Relaxed surfaces of NiIrGe2 (Pmn21)

Miller indices refer to the conventional cell with roughly a = 3.6 Å, b = 5.4 Å, c = 6.2 Å. A slab's termination, or an adsorbate's site, needn't be the most stable one. Unless it was free, the lattice is the bulk crystal's, which may come from another functional.

A (111) slab (16 Ge, 8 Ir and 8 Ni atoms), relaxed in RPBE with the first 16 atoms held:
32
Lattice="6.5341 0 0 2.0452 6.8881 0 0 0 24.9443" pbc="T T F"
Ir 5.115 6.448 6.298
Ge 0.73 0.003 6.713
Ge 2.435 3.196 7.128
Ge 5.315 4.262 7.144
Ni 7.567 5.23 7.128
Ir 6.693 2.335 7.376
Ge 4.684 0.856 7.465
Ni 2.335 1.101 8.434
Ir 3.419 5.082 8.533
Ge 7.482 5.508 9.468
Ni 5.606 3.899 9.726
Ge 7.007 1.901 9.8
Ir 4.605 1.005 10.011
Ge 3.229 3.027 9.967
Ge 4.726 6.33 10.255
Ni 2.349 6.674 11.092
Ir 1.275 3.775 11.361
Ge 5.427 4.175 12.209
Ni 3.554 2.597 12.427
Ge 4.961 0.581 12.53
Ge 1.201 1.688 12.716
Ir 4.609 6.554 12.736
Ge 2.672 5.003 12.93
Ni 6.82 5.345 13.842
Ir 5.799 2.466 14.087
Ge 3.425 2.816 14.958
Ni 1.517 1.375 15.12
Ir 2.769 5.308 15.309
Ge 5.683 0.296 15.35
Ge 5.09 6.522 15.389
Ge 7.426 3.704 15.727
Ni 5.132 4.264 15.853

A (111) slab with H added as an adsorbate (16 Ge, 1 H, 8 Ir and 8 Ni atoms), relaxed in RPBE with the first 16 atoms held:
33
Lattice="6.5341 0 0 2.0452 6.8881 0 0 0 24.9443" pbc="T T F"
Ni 5.125 4.254 6.582
Ge 7.416 3.685 6.718
Ge 5.681 0.294 7.095
Ir 2.756 5.298 7.098
Ge 5.082 6.511 7.062
Ni 1.515 1.365 7.343
Ge 3.425 2.801 7.48
Ir 5.799 2.463 8.361
Ni 6.815 5.339 8.6
Ge 2.681 4.997 9.468
Ir 4.605 6.561 9.712
Ge 1.184 1.694 9.756
Ge 4.962 0.569 9.923
Ni 3.561 2.566 9.997
Ge 5.437 4.175 10.255
Ir 1.305 3.793 11.092
Ni 2.37 6.688 11.333
Ge 4.725 6.299 12.202
Ir 4.625 0.99 12.407
Ge 3.243 3.039 12.497
Ge 6.986 1.916 12.652
Ni 5.62 3.949 12.726
Ge 7.541 5.524 12.957
Ir 3.433 5.115 13.935
Ni 2.332 1.088 13.994
Ge 4.68 0.815 14.954
Ir 6.681 2.307 15.087
Ge 2.427 3.187 15.243
Ni 7.547 5.208 15.305
Ge 5.285 4.21 15.371
Ge 2.804 6.871 15.747
Ir 5.152 6.41 16.194
H 5.865 6.61 17.617

A (111) slab with H added as an adsorbate (16 Ge, 1 H, 8 Ir and 8 Ni atoms), relaxed in RPBE with the first 16 atoms held:
33
Lattice="6.5341 0 0 2.0452 6.8881 0 0 0 24.9443" pbc="T T F"
Ir 5.115 6.448 6.298
Ge 0.73 0.003 6.713
Ge 2.435 3.196 7.128
Ge 5.315 4.262 7.144
Ni 7.567 5.23 7.128
Ir 6.693 2.335 7.376
Ge 4.684 0.856 7.465
Ni 2.335 1.101 8.434
Ir 3.419 5.082 8.533
Ge 7.482 5.508 9.468
Ni 5.606 3.899 9.726
Ge 7.007 1.901 9.8
Ir 4.605 1.005 10.011
Ge 3.229 3.027 9.967
Ge 4.726 6.33 10.255
Ni 2.349 6.674 11.092
Ir 1.28 3.78 11.366
Ge 5.428 4.172 12.209
Ni 3.553 2.584 12.403
Ge 4.955 0.572 12.525
Ge 1.178 1.687 12.708
Ir 4.591 6.547 12.748
Ge 2.661 5.004 12.958
Ni 6.841 5.326 13.846
Ir 5.773 2.46 14.099
Ge 3.387 2.793 14.874
Ni 1.49 1.365 15.12
Ge 5.142 6.572 15.305
Ge 5.679 0.3 15.394
Ir 2.716 5.282 15.405
Ge 7.351 3.678 15.746
Ni 5.053 4.297 15.869
H 3.7 4.793 16.773

A (111) slab with S added as an adsorbate (16 Ge, 8 Ir, 8 Ni and 1 S atoms), relaxed in RPBE with the first 16 atoms held:
33
Lattice="6.5341 0 0 2.0452 6.8881 0 0 0 24.9443" pbc="T T F"
Ni 5.125 4.254 6.582
Ge 7.416 3.685 6.718
Ge 5.681 0.294 7.095
Ir 2.756 5.298 7.098
Ge 5.082 6.511 7.062
Ni 1.515 1.365 7.343
Ge 3.425 2.801 7.48
Ir 5.799 2.463 8.361
Ni 6.815 5.339 8.6
Ge 2.681 4.997 9.468
Ir 4.605 6.561 9.712
Ge 1.184 1.694 9.756
Ge 4.962 0.569 9.923
Ni 3.561 2.566 9.997
Ge 5.437 4.175 10.255
Ir 1.305 3.793 11.092
Ni 2.339 6.625 11.342
Ge 4.763 6.23 12.194
Ir 4.649 0.949 12.535
Ge 7.009 1.866 12.493
Ge 3.234 3.012 12.51
Ni 5.608 3.886 12.668
Ge 7.55 5.48 13.069
Ni 2.247 0.983 13.89
Ir 3.408 5.061 13.983
Ir 6.544 2.088 14.867
Ge 5.449 4.195 15.064
Ge 4.295 1.177 15.155
Ge 2.299 3.075 15.306
Ni 7.765 5.198 15.633
Ge 0.891 0.02 15.83
Ir 5.271 6.229 16.274
S 6.968 5.77 17.627

A (111) slab with S added as an adsorbate (16 Ge, 8 Ir, 8 Ni and 1 S atoms), relaxed in RPBE with the first 16 atoms held:
33
Lattice="6.5341 0 0 2.0452 6.8881 0 0 0 24.9443" pbc="T T F"
Ir 5.115 6.448 6.298
Ge 0.73 0.003 6.713
Ge 2.435 3.196 7.128
Ge 5.315 4.262 7.144
Ni 7.567 5.23 7.128
Ir 6.693 2.335 7.376
Ge 4.684 0.856 7.465
Ni 2.335 1.101 8.434
Ir 3.419 5.082 8.533
Ge 7.482 5.508 9.468
Ni 5.606 3.899 9.726
Ge 7.007 1.901 9.8
Ir 4.605 1.005 10.011
Ge 3.229 3.027 9.967
Ge 4.726 6.33 10.255
Ni 2.349 6.674 11.092
Ir 1.296 3.794 11.369
Ge 5.426 4.177 12.2
Ni 3.564 2.58 12.396
Ge 4.971 0.562 12.523
Ge 1.181 1.677 12.662
Ir 4.619 6.553 12.723
Ge 2.682 5.012 13.007
Ni 6.854 5.309 13.812
Ir 5.799 2.454 14.073
Ge 3.415 2.838 14.847
Ni 1.54 1.385 15.037
Ge 5.662 0.312 15.388
Ge 5.206 6.616 15.363
Ir 2.611 5.248 15.476
Ge 7.3 3.652 15.763
Ni 5.055 4.22 15.949
S 4.127 5.632 17.283

A (111) slab with S added as an adsorbate (16 Ge, 8 Ir, 8 Ni and 1 S atoms), relaxed in RPBE with the first 16 atoms held:
33
Lattice="6.5341 0 0 2.0452 6.8881 0 0 0 24.9443" pbc="T T F"
Ni 5.125 4.254 6.582
Ge 7.416 3.685 6.718
Ge 5.681 0.294 7.095
Ir 2.756 5.298 7.098
Ge 5.082 6.511 7.062
Ni 1.515 1.365 7.343
Ge 3.425 2.801 7.48
Ir 5.799 2.463 8.361
Ni 6.815 5.339 8.6
Ge 2.681 4.997 9.468
Ir 4.605 6.561 9.712
Ge 1.184 1.694 9.756
Ge 4.962 0.569 9.923
Ni 3.561 2.566 9.997
Ge 5.437 4.175 10.255
Ir 1.305 3.793 11.092
Ni 2.374 6.688 11.343
Ge 4.765 6.322 12.188
Ir 4.656 1.018 12.47
Ge 3.256 3.062 12.508
Ge 7.022 1.917 12.624
Ni 5.625 3.94 12.723
Ge 7.541 5.522 12.947
Ir 3.435 5.147 13.929
Ni 2.357 1.077 14.023
Ge 4.609 0.8 15.012
Ir 6.622 2.262 15.038
Ge 2.378 3.212 15.286
Ge 5.295 4.232 15.287
Ni 7.548 5.24 15.306
Ge 0.878 0.001 15.702
Ir 5.224 6.343 16.474
S 5.473 6.449 18.563

A (111) slab (16 Ge, 8 Ir and 8 Ni atoms), relaxed in RPBE with the first 16 atoms held:
32
Lattice="6.5341 0 0 2.0452 6.8881 0 0 0 24.9443" pbc="T T F"
Ni 5.125 4.254 6.582
Ge 7.416 3.685 6.718
Ge 5.681 0.294 7.095
Ir 2.756 5.298 7.098
Ge 5.082 6.511 7.062
Ni 1.515 1.365 7.343
Ge 3.425 2.801 7.48
Ir 5.799 2.463 8.361
Ni 6.815 5.339 8.6
Ge 2.681 4.997 9.468
Ir 4.605 6.561 9.712
Ge 1.184 1.694 9.756
Ge 4.962 0.569 9.923
Ni 3.561 2.566 9.997
Ge 5.437 4.175 10.255
Ir 1.305 3.793 11.092
Ni 2.374 6.688 11.336
Ge 4.736 6.304 12.2
Ir 4.64 0.993 12.438
Ge 3.248 3.051 12.493
Ge 7.007 1.915 12.648
Ni 5.623 3.952 12.721
Ge 7.553 5.517 12.953
Ir 3.446 5.086 13.947
Ni 2.355 1.108 13.997
Ge 4.706 0.848 14.978
Ir 6.713 2.339 15.072
Ge 2.455 3.189 15.328
Ge 5.335 4.256 15.337
Ni 7.58 5.231 15.304
Ge 0.742 0.012 15.737
Ir 5.127 6.456 16.143
